Relaxed surfaces of MnPd3O8 (P2/m)

Miller indices refer to the conventional cell with roughly a = 4.4 Å, b = 6.1 Å, c = 4.5 Å, beta = 90.3°. A slab's termination, or an adsorbate's site, needn't be the most stable one. Unless it was free, the lattice is the bulk crystal's, which may come from another functional.

A (101) slab (4 Mn, 32 O and 12 Pd atoms), relaxed in r2SCAN:
48
Lattice="6.0643 0 0 0 6.3332 0 0 0 26.3386" pbc="T T F"
O 0 0.07 7.124
O 3.032 0.054 7.138
O 1.414 2.137 8.101
O 4.65 2.137 8.101
Pd 1.496 0.15 8.366
Pd 4.568 0.15 8.366
Pd 3.032 3.307 8.363
O 1.41 4.485 8.363
O 4.654 4.485 8.363
Mn 0 3.286 8.575
O 3.032 0.329 9.607
O 0 0.281 9.675
O 0 2.975 10.326
O 3.032 2.951 10.379
O 1.455 5.143 11.287
O 4.609 5.143 11.287
Pd 3.032 0.014 11.548
Mn 0 0.015 11.562
Pd 1.513 3.18 11.622
Pd 4.552 3.18 11.622
O 1.453 1.202 11.827
O 4.611 1.202 11.827
O 3.032 3.441 12.846
O 0 3.388 12.918
O 0 6.019 13.415
O 3.032 5.966 13.487
O 1.453 1.872 14.506
O 4.611 1.872 14.506
Pd 1.513 6.226 14.711
Pd 4.552 6.226 14.711
Mn 0 3.059 14.771
Pd 3.032 3.06 14.785
O 1.455 4.264 15.046
O 4.609 4.264 15.046
O 0 0.098 16.007
O 3.032 0.122 15.954
O 3.032 2.744 16.726
O 0 2.792 16.658
Mn 0 6.121 17.758
Pd 1.496 2.923 17.967
Pd 4.568 2.923 17.967
O 1.41 4.922 17.968
O 4.654 4.922 17.968
Pd 3.032 6.099 17.969
O 1.415 0.936 18.233
O 4.65 0.936 18.233
O 0 3.004 19.209
O 3.032 3.02 19.195

A (10-1) slab (4 Mn, 32 O and 12 Pd atoms), relaxed in r2SCAN:
48
Lattice="6.0643 0 0 0 6.3294 0 0 0 26.1743" pbc="T T F"
O 1.426 0.171 7.133
O 4.638 0.171 7.133
O 0 4.526 8.01
O 3.032 4.497 8.02
Mn 0 0.113 8.225
O 0 2.04 8.209
O 3.032 2.075 8.182
Pd 3.032 0.113 8.319
Pd 1.504 3.296 8.38
Pd 4.561 3.296 8.38
O 1.438 6.321 9.514
O 4.627 6.321 9.514
O 1.45 3.628 10.334
O 4.614 3.628 10.334
O 3.032 1.505 11.125
O 0 1.558 11.186
Pd 1.499 0.272 11.46
Pd 4.565 0.272 11.46
Mn 0 3.423 11.549
Pd 3.032 3.437 11.533
O 0 5.328 11.734
O 3.032 5.394 11.807
O 1.439 3.234 12.731
O 4.626 3.234 12.731
O 1.439 0.593 13.439
O 4.626 0.593 13.439
O 0 4.828 14.436
O 3.032 4.763 14.363
Mn 0 0.404 14.62
Pd 3.032 0.39 14.637
Pd 1.499 3.555 14.709
Pd 4.565 3.555 14.709
O 0 2.269 14.984
O 3.032 2.322 15.045
O 1.45 0.199 15.835
O 4.614 0.199 15.835
O 1.438 3.835 16.656
O 4.627 3.835 16.656
Pd 1.504 0.531 17.789
Pd 4.561 0.531 17.789
Mn 0 3.714 17.944
Pd 3.032 3.714 17.851
O 0 1.787 17.96
O 3.032 1.752 17.988
O 3.032 5.659 18.15
O 0 5.63 18.16
O 1.426 3.656 19.037
O 4.638 3.656 19.037
